Relaxed structures: P4/nmm LaOF(001) on P4/nmm SrTiN2(001)

1 cell of LaOF(001) on 1 of SrTiN2(001), with [010] along [100]; the film is strained by −4.5% and −4.5% in the plane and +3.9% along its normal. The learned potential PET-MAD placed the film on the substrate, for up to three pairs of terminations. DFT then relaxed up to 6 Å on each side of the interface, with the rest of the substrate held and the rest of the film rigid, and the same atoms of each slab alone.

The interface (8 F, 8 La, 12 N, 8 O, 6 Sr and 6 Ti atoms), relaxed in r2SCAN+rVV10:
48
Lattice="3.877 0 0 0 3.877 0 0 0 60.48" pbc="T T F"
Sr 0.007 1.942 7.334
N 1.942 0 7.491
Ti 1.94 0.003 9.306
N 3.875 0.002 9.966
N 1.935 1.941 9.968
Ti 0 1.94 10.624
N 0 1.939 12.452
Sr 1.939 0 12.559
Sr 0 1.939 15.049
N 1.939 0 15.155
Ti 1.939 0 16.983
N 0 0 17.65
N 1.939 1.939 17.65
Ti 0 1.939 18.316
N 0 1.939 20.144
Sr 1.939 0 20.251
Sr 0 1.939 22.741
N 1.939 0 22.847
Ti 1.939 0 24.667
N 0.001 0.001 25.341
N 1.939 1.939 25.341
Ti 0.001 1.939 26.013
Sr 1.94 0.001 27.835
N 0.001 1.939 27.834
F 1.94 0.002 30.134
La 0.004 1.94 30.954
O 0.004 0.002 32.261
O 1.942 1.94 32.261
La 1.942 0.002 33.57
F 0.004 0.002 35.261
F 1.943 1.941 35.262
La 0.004 1.94 36.954
O 0.005 0.002 38.274
O 1.943 1.94 38.271
La 1.942 0.002 39.591
F 0.004 0.002 41.282
F 1.943 1.941 41.284
La 0.004 1.94 42.976
O 0.005 0.002 44.295
O 1.943 1.94 44.293
La 1.942 0.002 45.612
F 0.004 0.002 47.304
F 1.943 1.941 47.306
La 0.003 1.938 49.007
O 0.008 0.001 50.23
O 1.945 1.94 50.418
La 1.942 0 51.663
F 0.006 3.866 53.075

The strained slab of P4/nmm LaOF(001) alone (8 F, 8 La and 8 O atoms), relaxed in r2SCAN+rVV10:
24
Lattice="3.877 0 0 0 3.877 0 0 0 38.4" pbc="T T F"
F 1.952 0.482 7.612
La 0.01 1.864 8.648
O 0.01 3.857 9.933
O 1.948 1.94 9.988
La 1.949 3.871 11.275
F 0.01 0.004 12.963
F 1.948 1.942 12.965
La 0.01 1.941 14.656
O 0.01 0.003 15.976
O 1.949 1.942 15.974
La 1.948 0.003 17.293
F 0.01 0.004 18.985
F 1.948 1.942 18.986
La 0.01 1.941 20.678
O 0.01 0.003 21.997
O 1.949 1.942 21.995
La 1.948 0.003 23.315
F 0.01 0.004 25.006
F 1.948 1.942 25.008
La 0.008 1.94 26.71
O 0.014 0.002 27.933
O 1.95 1.942 28.121
La 1.947 0.001 29.366
F 0.011 3.867 30.778
